Relaxed point defects in KHfCuSTe2 (Cmcm)

Each is one defect in a periodic cell, named by the atoms that it adds and removes. Nearby atoms may have rearranged, and its site needn't be the most stable one. Unless it was free, the lattice is the bulk crystal's, which may come from another functional.

One Cu vacancy (Cu9Hf10K10S10Te20), relaxed in r2SCAN+rVV10:
59
Lattice="0 0 10.1067 -9.9576 -7.5897 0 0 -15.1794 20.2134" pbc="T T T"
K -3.972 -4.203 2.527
Te -1.98 -2.025 4.545
Hf -5.982 -7.582 5.053
Te -3.995 -5.567 5.564
K -7.968 -11.04 7.58
S -5.992 -8.36 7.58
Cu -7.977 -7.15 7.58
Cu -4.003 -7.166 7.58
K -1.99 -3.451 7.58
S 0 -0.772 7.58
Te -3.995 -5.567 9.596
Te 0 -5.581 9.604
Hf -5.982 -7.582 10.107
Hf -1.99 -7.602 10.163
Te -7.977 -9.614 10.615
Te -4.018 -9.62 10.611
Te -1.98 -2.025 10.615
S -7.885 -14.464 12.633
K -5.986 -11.793 12.633
Cu -7.99 -8.022 12.633
Cu -4.059 -8.024 12.633
S -2.072 -6.874 12.633
S -6.018 -6.805 12.633
K 0 -4.266 12.633
Te 0 -9.541 14.566
Te -7.977 -9.614 14.652
Te -4.018 -9.62 14.656
Hf -7.967 -15.192 15.104
Hf -1.99 -7.602 15.104
Te -5.963 -13.157 15.671
Te -1.98 -13.147 15.667
Te 0 -5.581 15.663
S -7.951 -15.944 17.687
S -3.965 -15.95 17.687
Cu -5.955 -14.755 17.687
Cu -1.98 -14.74 17.687
K -3.968 -11.008 17.687
K 0 -10.904 17.687
S -2.006 -8.354 17.687
Cu 0 -7.181 17.687
Te -7.977 -20.736 19.706
Te -5.963 -13.157 19.703
Te -1.98 -13.147 19.706
Hf -3.975 -15.172 20.214
Hf 0 -15.175 20.214
Hf -7.967 -15.192 20.27
Te -5.94 -17.21 20.718
Te 0 -9.541 20.807
K -7.977 -19.292 22.74
Cu -5.899 -15.614 22.74
Cu -1.968 -15.611 22.74
S -3.94 -14.395 22.74
S 0 -14.394 22.74
K -1.98 -11.703 22.74
Te -5.94 -17.21 24.763
Hf -3.975 -15.172 25.267
Hf 0 -15.175 25.266
Te -7.977 -20.736 25.774
K -5.99 -18.598 27.793
